Relaxed crystal structures

Y3GeN2 (P63/mmc), relaxed in r2SCAN:
{"group": "P6_3/mmc", "cell": {"a": 3.501, "c": 19.948}, "sites": [["Y", "2a", 0, 0, 0], ["Y", "4f", "1/3", "2/3", 0.1367], ["Ge", "2b", 0, 0, 0.25], ["N", "4f", "1/3", "2/3", 0.5726]]}

Sc3SiN2 (P63/mmc), relaxed in r2SCAN:
{"group": "P6_3/mmc", "cell": {"a": 3.205, "c": 18.605}, "sites": [["Sc", "2a", 0, 0, 0], ["Sc", "4f", "1/3", "2/3", 0.1347], ["Si", "2b", 0, 0, 0.25], ["N", "4f", "1/3", "2/3", 0.5714]]}

Y3SiN2 (P63/mmc), relaxed in r2SCAN:
{"group": "P6_3/mmc", "cell": {"a": 3.495, "c": 19.853}, "sites": [["Y", "2a", 0, 0, 0], ["Y", "4f", "1/3", "2/3", 0.1379], ["Si", "2b", 0, 0, 0.25], ["N", "4f", "1/3", "2/3", 0.5727]]}

Y3SnN2 (P63/mmc), relaxed in r2SCAN:
{"group": "P6_3/mmc", "cell": {"a": 3.516, "c": 20.919}, "sites": [["Y", "2a", 0, 0, 0], ["Y", "4f", "1/3", "2/3", 0.1291], ["Sn", "2b", 0, 0, 0.25], ["N", "4f", "1/3", "2/3", 0.5695]]}

Sc3SnN2 (P63/mmc), relaxed in r2SCAN:
{"group": "P6_3/mmc", "cell": {"a": 3.258, "c": 19.581}, "sites": [["Sc", "2a", 0, 0, 0], ["Sc", "4f", "1/3", "2/3", 0.1253], ["Sn", "2b", 0, 0, 0.25], ["N", "4f", "1/3", "2/3", 0.5681]]}
